Relaxed structures from a DFT study of interstitial F at the threading edge (a-type) dislocation in GaN (P63mc)

They can include metastable forms and reference structures, such as a clean host or a free molecule. Learned potentials proposed many of the starting structures, and made any amorphous part.

The defect in the perfect supercell (FGa336N336), relaxed in r2SCAN:
673
Lattice="17.5099 -19.2996 0 20.6935 19.2996 0 0 0 10.3674" pbc="T T T"
Ga 17.475 -17.445 0.001
Ga 15.898 -14.693 0
Ga 19.078 -14.681 0.002
Ga 22.281 -14.694 0.003
Ga 11.137 -11.95 -0.001
Ga 14.318 -11.943 -0.001
Ga 17.499 -11.934 -0.001
Ga 20.69 -11.938 0
Ga 23.878 -11.943 0
Ga 9.554 -9.199 0
Ga 12.737 -9.193 -0.001
Ga 7.969 -6.448 0.004
Ga 11.155 -6.441 0
Ga 14.335 -6.434 -0.001
Ga 9.576 -3.689 0.008
Ga 12.752 -3.68 0
Ga 15.93 -3.675 -0.001
Ga 1.533 -0.895 0.018
Ga 11.163 -0.92 0.002
Ga 14.342 -0.918 0
Ga 33.403 -0.917 -0.001
Ga 36.574 -0.913 0.002
Ga 9.561 1.834 0.001
Ga 34.994 1.845 0
Ga 3.133 1.872 0.018
Ga 6.389 1.855 0.02
Ga 7.963 4.6 0.002
Ga 11.146 4.595 0
Ga 33.413 4.598 -0.001
Ga 9.552 7.353 -0.001
Ga 20.69 10.108 -0.001
Ga 23.875 10.109 0
Ga 19.094 12.864 0
Ga 22.28 12.861 0.003
Ga 25.475 12.861 0.002
Ga 17.494 15.621 0
Ga 20.678 15.62 0.003
Ga 23.871 15.595 0.021
N 6.381 -3.662 1.938
N 7.954 -0.938 1.939
N 11.163 -0.918 1.949
N 17.479 -17.447 1.954
N 15.899 -14.695 1.952
N 19.08 -14.687 1.952
N 22.281 -14.703 1.956
N 11.136 -11.951 1.951
N 14.317 -11.944 1.951
N 17.498 -11.937 1.951
N 20.69 -11.943 1.952
N 23.876 -11.947 1.952
N 9.552 -9.2 1.951
N 12.735 -9.193 1.951
N 15.916 -9.186 1.951
N 19.102 -9.187 1.951
N 22.286 -9.189 1.951
N 25.469 -9.191 1.951
N 7.966 -6.448 1.951
N 11.152 -6.44 1.952
N 14.333 -6.433 1.951
N 17.515 -6.431 1.951
N 20.697 -6.431 1.951
N 23.878 -6.433 1.951
N 27.059 -6.434 1.951
N 30.24 -6.435 1.951
N 9.571 -3.687 1.954
N 12.749 -3.678 1.952
N 15.929 -3.675 1.951
N 19.109 -3.674 1.951
N 22.288 -3.674 1.951
N 25.467 -3.675 1.951
N 28.647 -3.677 1.951
N 31.827 -3.677 1.951
N 1.542 -0.896 1.953
N 4.769 -0.917 1.968
N 14.342 -0.916 1.951
N 17.52 -0.915 1.95
N 20.698 -0.915 1.95
N 23.876 -0.916 1.95
N 27.053 -0.918 1.95
N 30.23 -0.918 1.95
N 33.406 -0.916 1.951
N 36.579 -0.912 1.952
N 6.37 1.843 1.962
N 9.551 1.83 1.955
N 12.739 1.838 1.952
N 15.923 1.841 1.951
N 19.104 1.842 1.951
N 22.284 1.842 1.951
N 25.463 1.841 1.95
N 28.641 1.84 1.95
N 31.819 1.841 1.951
N 34.996 1.844 1.951
N 3.139 1.864 1.953
N 7.956 4.593 1.956
N 11.142 4.592 1.953
N 14.327 4.596 1.951
N 17.51 4.598 1.951
N 20.692 4.599 1.951
N 23.873 4.599 1.951
N 27.053 4.597 1.951
N 30.233 4.596 1.951
N 33.413 4.597 1.951
N 9.55 7.35 1.952
N 12.733 7.35 1.952
N 15.916 7.353 1.951
N 19.1 7.355 1.951
N 22.283 7.356 1.952
N 25.464 7.354 1.951
N 28.646 7.351 1.951
N 11.141 10.107 1.951
N 14.323 10.108 1.951
N 17.507 10.11 1.952
N 20.691 10.112 1.952
N 23.875 10.114 1.953
N 27.059 10.108 1.952
N 15.912 12.865 1.952
N 19.096 12.867 1.953
N 22.282 12.871 1.956
N 25.473 12.871 1.955
N 17.499 15.623 1.953
N 20.686 15.625 1.956
N 23.872 15.618 1.962
Ga 3.127 -1.837 2.532
Ga 4.748 0.964 2.531
Ga 14.307 -15.617 2.59
Ga 17.486 -15.606 2.591
Ga 20.672 -15.589 2.589
Ga 12.727 -12.865 2.59
Ga 15.907 -12.856 2.591
Ga 22.283 -12.857 2.592
Ga 19.09 -12.845 2.59
Ga 11.145 -10.115 2.59
Ga 14.326 -10.107 2.59
Ga 17.507 -10.099 2.59
Ga 20.694 -10.102 2.591
Ga 23.878 -10.106 2.591
Ga 27.06 -10.11 2.59
Ga 9.564 -7.364 2.59
Ga 12.744 -7.356 2.591
Ga 25.468 -7.352 2.59
Ga 28.649 -7.354 2.59
Ga 15.924 -7.349 2.59
Ga 19.106 -7.348 2.59
Ga 22.288 -7.35 2.59
Ga 4.79 -4.591 2.586
Ga 7.981 -4.611 2.579
Ga 11.164 -4.605 2.595
Ga 14.341 -4.596 2.591
Ga 17.52 -4.594 2.59
Ga 20.698 -4.593 2.59
Ga 23.877 -4.595 2.59
Ga 27.056 -4.596 2.59
Ga 30.235 -4.598 2.59
Ga 6.376 -1.845 2.624
Ga 9.578 -1.848 2.577
Ga 12.756 -1.841 2.589
Ga 15.933 -1.837 2.59
Ga 19.109 -1.836 2.59
Ga 22.287 -1.837 2.59
Ga 25.464 -1.838 2.59
Ga 28.641 -1.839 2.59
Ga 31.816 -1.84 2.59
Ga 34.989 -1.839 2.59
Ga 1.551 0.94 2.598
Ga 7.964 0.904 2.586
Ga 11.153 0.917 2.593
Ga 14.335 0.92 2.59
Ga 17.515 0.922 2.59
Ga 20.695 0.922 2.59
Ga 23.873 0.921 2.59
Ga 27.051 0.92 2.59
Ga 30.229 0.919 2.59
Ga 33.405 0.921 2.59
Ga 36.58 0.927 2.591
Ga 6.366 3.685 2.604
Ga 9.552 3.673 2.59
Ga 12.738 3.676 2.59
Ga 15.92 3.678 2.59
Ga 19.102 3.679 2.59
Ga 22.282 3.679 2.59
Ga 25.462 3.678 2.59
Ga 28.642 3.677 2.59
Ga 31.822 3.678 2.59
Ga 7.959 6.436 2.592
Ga 11.143 6.432 2.591
Ga 14.326 6.434 2.59
Ga 17.509 6.435 2.59
Ga 20.691 6.436 2.59
Ga 23.873 6.435 2.59
Ga 27.055 6.434 2.59
Ga 30.237 6.433 2.59
Ga 12.732 9.189 2.59
Ga 15.915 9.19 2.59
Ga 19.098 9.191 2.59
Ga 22.283 9.193 2.591
Ga 25.467 9.19 2.59
Ga 28.652 9.187 2.591
Ga 14.32 11.945 2.59
Ga 17.503 11.946 2.591
Ga 20.688 11.947 2.592
Ga 23.878 11.95 2.591
Ga 27.066 11.943 2.594
Ga 15.905 14.701 2.591
Ga 19.087 14.702 2.592
Ga 22.274 14.702 2.605
Ga 20.648 17.461 2.59
N 14.31 -15.619 4.543
N 17.487 -15.604 4.544
N 20.659 -15.558 4.541
N 12.731 -12.868 4.542
N 15.91 -12.857 4.543
N 22.284 -12.859 4.545
N 19.088 -12.836 4.541
N 11.153 -10.123 4.542
N 14.33 -10.109 4.543
N 17.509 -10.097 4.542
N 20.695 -10.103 4.543
N 23.878 -10.108 4.543
N 27.059 -10.112 4.543
N 9.583 -7.387 4.54
N 12.753 -7.361 4.543
N 15.928 -7.35 4.542
N 22.288 -7.351 4.543
N 25.468 -7.353 4.543
N 28.649 -7.355 4.543
N 19.108 -7.349 4.542
N 8.034 -4.674 4.527
N 4.784 -4.586 4.543
N 11.18 -4.614 4.545
N 14.349 -4.6 4.542
N 17.523 -4.595 4.542
N 20.7 -4.594 4.542
N 23.878 -4.596 4.542
N 27.056 -4.597 4.542
N 30.235 -4.598 4.543
N 9.66 -1.863 4.525
N 3.017 -1.826 4.49
N 12.785 -1.846 4.539
N 15.942 -1.839 4.541
N 19.113 -1.837 4.542
N 22.288 -1.837 4.542
N 25.464 -1.839 4.542
N 28.64 -1.84 4.542
N 31.813 -1.841 4.542
N 34.978 -1.842 4.541
N 7.958 0.91 4.544
N 11.152 0.918 4.547
N 14.336 0.921 4.543
N 17.516 0.922 4.543
N 20.695 0.922 4.542
N 23.873 0.92 4.542
N 27.051 0.919 4.542
N 30.229 0.919 4.543
N 33.405 0.92 4.543
N 36.579 0.926 4.544
N 4.689 1.054 4.491
N 9.551 3.675 4.543
N 12.737 3.678 4.543
N 15.92 3.679 4.543
N 19.102 3.68 4.543
N 22.282 3.679 4.543
N 25.462 3.677 4.543
N 28.642 3.676 4.543
N 31.823 3.677 4.543
N 7.957 6.43 4.545
N 11.142 6.432 4.543
N 14.325 6.434 4.543
N 17.509 6.436 4.543
N 20.691 6.437 4.543
N 23.872 6.435 4.543
N 27.054 6.433 4.543
N 30.238 6.432 4.543
N 12.732 9.189 4.543
N 15.915 9.191 4.543
N 19.099 9.194 4.543
N 22.283 9.194 4.544
N 25.465 9.191 4.543
N 28.652 9.186 4.544
N 14.32 11.945 4.543
N 17.504 11.947 4.544
N 27.065 11.943 4.548
N 20.691 11.953 4.545
N 23.876 11.951 4.544
N 15.906 14.701 4.543
N 19.089 14.703 4.545
N 20.614 17.458 4.541
N 6.649 -1.995 4.619
N 1.547 0.944 4.556
N 6.36 3.666 4.558
N 22.29 14.718 4.559
Ga 4.412 -0.709 5.021
Ga 17.457 -17.434 5.186
Ga 15.892 -14.689 5.183
Ga 19.063 -14.659 5.181
Ga 22.282 -14.69 5.183
Ga 11.139 -11.955 5.182
Ga 14.317 -11.943 5.182
Ga 17.495 -11.927 5.182
Ga 20.69 -11.936 5.182
Ga 23.879 -11.942 5.182
Ga 9.562 -9.215 5.183
Ga 12.739 -9.196 5.182
Ga 15.917 -9.184 5.182
Ga 19.103 -9.184 5.182
Ga 22.287 -9.186 5.182
Ga 25.47 -9.189 5.182
Ga 7.998 -6.487 5.184
Ga 11.163 -6.449 5.183
Ga 14.339 -6.435 5.182
Ga 17.518 -6.431 5.182
Ga 20.698 -6.43 5.182
Ga 23.879 -6.432 5.182
Ga 27.059 -6.434 5.182
Ga 30.239 -6.436 5.182
Ga 6.439 -3.822 5.203
Ga 9.591 -3.699 5.178
Ga 12.763 -3.682 5.182
Ga 15.936 -3.676 5.182
Ga 19.111 -3.674 5.182
Ga 22.289 -3.674 5.181
Ga 25.467 -3.676 5.181
Ga 28.645 -3.677 5.182
Ga 31.823 -3.678 5.182
Ga 1.458 -0.898 5.176
Ga 8.127 -0.908 5.196
Ga 11.213 -0.925 5.183
Ga 14.36 -0.917 5.183
Ga 17.526 -0.916 5.182
Ga 20.7 -0.916 5.182
Ga 23.876 -0.917 5.182
Ga 27.051 -0.918 5.182
Ga 30.225 -0.919 5.182
Ga 33.393 -0.917 5.182
Ga 36.546 -0.911 5.181
Ga 6.359 1.814 5.18
Ga 9.561 1.843 5.183
Ga 12.746 1.842 5.183
Ga 15.926 1.842 5.182
Ga 19.105 1.842 5.182
Ga 22.284 1.841 5.182
Ga 25.462 1.84 5.182
Ga 28.639 1.839 5.182
Ga 31.815 1.841 5.182
Ga 34.987 1.847 5.183
Ga 3.1 1.938 5.176
Ga 7.96 4.594 5.18
Ga 11.146 4.596 5.182
Ga 14.329 4.597 5.182
Ga 17.511 4.598 5.182
Ga 20.692 4.598 5.182
Ga 23.872 4.597 5.182
Ga 27.052 4.596 5.182
Ga 30.232 4.595 5.182
Ga 33.411 4.598 5.182
Ga 28.646 7.348 5.182
Ga 9.551 7.352 5.182
Ga 12.734 7.352 5.182
Ga 15.917 7.353 5.182
Ga 19.1 7.354 5.182
Ga 22.282 7.354 5.182
Ga 25.464 7.352 5.182
Ga 11.141 10.108 5.182
Ga 14.323 10.108 5.182
Ga 17.506 10.108 5.182
Ga 20.691 10.111 5.182
Ga 23.875 10.108 5.183
Ga 27.06 10.101 5.183
Ga 15.91 12.863 5.182
Ga 19.093 12.863 5.183
Ga 22.284 12.868 5.18
Ga 25.468 12.859 5.183
Ga 17.492 15.62 5.182
Ga 20.676 15.618 5.183
Ga 23.896 15.649 5.181
N 5.77 -1.547 5.787
N 17.476 -17.446 7.138
N 15.896 -14.694 7.135
N 19.065 -14.671 7.134
N 22.279 -14.701 7.14
N 11.138 -11.956 7.135
N 14.317 -11.945 7.135
N 17.495 -11.932 7.135
N 20.689 -11.942 7.136
N 23.878 -11.946 7.136
N 9.56 -9.216 7.135
N 12.737 -9.197 7.135
N 15.917 -9.186 7.135
N 19.103 -9.187 7.135
N 22.287 -9.189 7.135
N 25.469 -9.191 7.135
N 7.993 -6.489 7.137
N 11.16 -6.45 7.136
N 14.337 -6.435 7.135
N 17.517 -6.432 7.135
N 20.698 -6.431 7.135
N 23.879 -6.433 7.135
N 27.059 -6.434 7.135
N 30.24 -6.435 7.135
N 9.591 -3.698 7.136
N 12.762 -3.68 7.135
N 15.935 -3.675 7.135
N 19.111 -3.674 7.134
N 22.289 -3.674 7.134
N 25.467 -3.675 7.134
N 28.646 -3.677 7.134
N 31.826 -3.677 7.135
N 1.507 -0.905 7.136
N 8.123 -0.916 7.143
N 11.208 -0.921 7.136
N 14.359 -0.915 7.135
N 17.526 -0.915 7.134
N 20.7 -0.915 7.134
N 23.876 -0.917 7.134
N 27.053 -0.918 7.134
N 30.228 -0.918 7.134
N 33.399 -0.916 7.135
N 36.558 -0.907 7.134
N 6.361 1.82 7.141
N 9.557 1.841 7.137
N 12.745 1.841 7.135
N 15.926 1.843 7.135
N 19.106 1.843 7.134
N 22.285 1.842 7.134
N 25.463 1.84 7.134
N 28.641 1.84 7.134
N 31.818 1.841 7.135
N 34.993 1.846 7.135
N 3.129 1.899 7.136
N 7.965 4.596 7.135
N 11.145 4.595 7.136
N 14.329 4.597 7.135
N 17.511 4.599 7.135
N 20.692 4.599 7.135
N 23.873 4.598 7.135
N 27.052 4.596 7.135
N 30.232 4.595 7.135
N 33.412 4.596 7.135
N 28.646 7.348 7.135
N 9.551 7.352 7.135
N 12.734 7.352 7.135
N 15.917 7.353 7.135
N 19.1 7.355 7.135
N 22.282 7.355 7.135
N 25.464 7.352 7.135
N 11.141 10.108 7.135
N 14.323 10.108 7.135
N 17.507 10.109 7.135
N 20.691 10.11 7.135
N 23.874 10.109 7.136
N 27.059 10.102 7.136
N 15.912 12.865 7.135
N 19.096 12.865 7.136
N 22.284 12.861 7.135
N 25.467 12.861 7.137
N 17.497 15.623 7.136
N 20.683 15.625 7.14
N 23.888 15.636 7.142
N 6.452 -3.828 7.151
Ga 6.529 -1.935 7.548
F 4.308 -0.653 7.452
Ga 14.306 -15.617 7.775
Ga 17.481 -15.604 7.778
Ga 20.651 -15.55 7.78
Ga 12.728 -12.868 7.775
Ga 15.906 -12.856 7.775
Ga 22.284 -12.852 7.776
Ga 19.085 -12.835 7.777
Ga 11.151 -10.123 7.776
Ga 14.328 -10.108 7.775
Ga 17.507 -10.096 7.775
Ga 20.694 -10.101 7.774
Ga 23.878 -10.105 7.775
Ga 27.061 -10.109 7.774
Ga 9.58 -7.388 7.779
Ga 12.751 -7.361 7.775
Ga 25.469 -7.352 7.774
Ga 28.649 -7.354 7.774
Ga 15.927 -7.35 7.775
Ga 19.108 -7.348 7.774
Ga 22.288 -7.35 7.774
Ga 8.037 -4.67 7.798
Ga 4.804 -4.608 7.785
Ga 11.181 -4.614 7.773
Ga 14.349 -4.599 7.775
Ga 17.523 -4.594 7.774
Ga 20.7 -4.593 7.774
Ga 23.878 -4.595 7.774
Ga 27.056 -4.596 7.774
Ga 30.235 -4.598 7.774
Ga 9.651 -1.865 7.795
Ga 12.783 -1.844 7.778
Ga 15.942 -1.838 7.775
Ga 19.113 -1.836 7.774
Ga 22.288 -1.837 7.774
Ga 25.464 -1.838 7.774
Ga 28.64 -1.839 7.774
Ga 31.812 -1.84 7.775
Ga 34.976 -1.84 7.777
Ga 1.546 0.943 7.782
Ga 7.984 0.901 7.784
Ga 11.159 0.916 7.771
Ga 14.339 0.921 7.774
Ga 17.517 0.922 7.774
Ga 20.695 0.922 7.774
Ga 23.873 0.921 7.774
Ga 27.051 0.919 7.774
Ga 30.228 0.919 7.774
Ga 33.403 0.922 7.775
Ga 36.575 0.93 7.778
Ga 6.381 3.704 7.774
Ga 9.56 3.676 7.778
Ga 12.74 3.678 7.775
Ga 15.922 3.679 7.774
Ga 19.102 3.679 7.774
Ga 22.282 3.678 7.774
Ga 25.462 3.677 7.774
Ga 28.642 3.676 7.774
Ga 31.821 3.677 7.774
Ga 7.962 6.44 7.775
Ga 11.145 6.434 7.775
Ga 14.327 6.434 7.774
Ga 17.509 6.435 7.774
Ga 20.691 6.435 7.774
Ga 23.873 6.434 7.774
Ga 27.054 6.432 7.774
Ga 30.237 6.431 7.774
Ga 12.732 9.189 7.774
Ga 15.915 9.19 7.774
Ga 19.098 9.19 7.774
Ga 22.282 9.19 7.775
Ga 25.467 9.187 7.775
Ga 28.653 9.183 7.774
Ga 14.32 11.945 7.774
Ga 17.502 11.945 7.775
Ga 20.686 11.942 7.776
Ga 23.879 11.941 7.778
Ga 27.069 11.938 7.772
Ga 15.904 14.701 7.774
Ga 19.083 14.698 7.776
Ga 22.265 14.678 7.774
Ga 20.603 17.459 7.781
Ga 2.909 -1.946 7.891
Ga 4.732 1.205 7.89
N 6.341 -1.823 9.577
N 14.313 -15.62 9.727
N 17.494 -15.612 9.729
N 20.676 -15.601 9.729
N 12.73 -12.866 9.727
N 15.911 -12.86 9.727
N 19.093 -12.851 9.728
N 22.282 -12.862 9.729
N 11.147 -10.114 9.728
N 14.329 -10.108 9.727
N 17.51 -10.101 9.727
N 20.694 -10.105 9.727
N 23.877 -10.109 9.727
N 27.059 -10.111 9.727
N 9.563 -7.361 9.731
N 12.746 -7.357 9.727
N 15.926 -7.35 9.727
N 22.288 -7.351 9.726
N 25.468 -7.353 9.726
N 28.649 -7.354 9.726
N 19.107 -7.35 9.726
N 4.774 -4.591 9.735
N 7.981 -4.605 9.745
N 11.163 -4.604 9.727
N 14.341 -4.597 9.727
N 17.52 -4.594 9.726
N 20.698 -4.594 9.726
N 23.877 -4.596 9.726
N 27.056 -4.597 9.726
N 30.236 -4.598 9.726
N 9.57 -1.849 9.742
N 12.752 -1.841 9.73
N 15.931 -1.838 9.727
N 19.109 -1.837 9.726
N 22.286 -1.837 9.726
N 25.464 -1.839 9.726
N 28.642 -1.84 9.726
N 31.819 -1.84 9.727
N 34.995 -1.839 9.728
N 1.566 0.932 9.727
N 7.957 0.917 9.733
N 11.148 0.917 9.725
N 14.332 0.92 9.727
N 17.514 0.921 9.726
N 20.694 0.921 9.726
N 23.873 0.92 9.726
N 27.052 0.919 9.726
N 30.231 0.919 9.726
N 33.41 0.92 9.727
N 36.589 0.924 9.729
N 6.363 3.68 9.726
N 9.55 3.673 9.731
N 12.736 3.676 9.728
N 15.919 3.678 9.727
N 19.101 3.679 9.726
N 22.282 3.679 9.726
N 25.463 3.678 9.726
N 28.643 3.677 9.726
N 31.825 3.677 9.727
N 7.958 6.433 9.728
N 11.141 6.431 9.728
N 14.325 6.433 9.727
N 17.509 6.435 9.727
N 20.691 6.436 9.727
N 23.873 6.436 9.727
N 27.055 6.434 9.727
N 30.239 6.433 9.727
N 12.732 9.189 9.727
N 15.915 9.191 9.727
N 19.099 9.193 9.727
N 22.283 9.194 9.728
N 25.466 9.192 9.728
N 28.652 9.189 9.727
N 14.321 11.946 9.727
N 17.504 11.947 9.727
N 20.689 11.95 9.728
N 27.064 11.948 9.726
N 23.876 11.952 9.731
N 15.907 14.703 9.727
N 19.091 14.705 9.729
N 22.276 14.706 9.726
N 20.661 17.464 9.73
N 3.138 -1.841 9.777
N 4.756 0.957 9.777
Ga 6.379 -3.66 10.327
Ga 4.781 -0.924 10.327
Ga 7.95 -0.938 10.327
Ga 15.917 -9.185 10.366
Ga 19.102 -9.185 10.366
Ga 22.287 -9.187 10.366
Ga 25.469 -9.189 10.366
Ga 17.516 -6.431 10.366
Ga 20.697 -6.43 10.366
Ga 23.878 -6.432 10.365
Ga 27.058 -6.434 10.365
Ga 30.239 -6.435 10.366
Ga 19.109 -3.674 10.366
Ga 22.288 -3.674 10.365
Ga 25.467 -3.676 10.365
Ga 28.645 -3.677 10.365
Ga 31.824 -3.678 10.366
Ga 17.52 -0.916 10.366
Ga 20.698 -0.916 10.365
Ga 23.875 -0.917 10.365
Ga 27.052 -0.918 10.365
Ga 30.229 -0.918 10.366
Ga 12.742 1.838 10.366
Ga 15.924 1.84 10.366
Ga 19.104 1.841 10.365
Ga 22.284 1.841 10.365
Ga 25.462 1.84 10.365
Ga 28.641 1.839 10.365
Ga 31.818 1.841 10.366
Ga 14.328 4.596 10.366
Ga 17.511 4.598 10.366
Ga 20.692 4.598 10.365
Ga 23.873 4.598 10.366
Ga 27.053 4.596 10.366
Ga 30.233 4.596 10.366
Ga 12.734 7.351 10.366
Ga 15.917 7.353 10.366
Ga 19.099 7.354 10.366
Ga 22.282 7.354 10.366
Ga 25.465 7.353 10.366
Ga 28.647 7.351 10.366
Ga 11.141 10.108 10.366
Ga 14.323 10.108 10.366
Ga 17.506 10.108 10.366
Ga 27.061 10.107 10.366
Ga 15.91 12.864 10.366
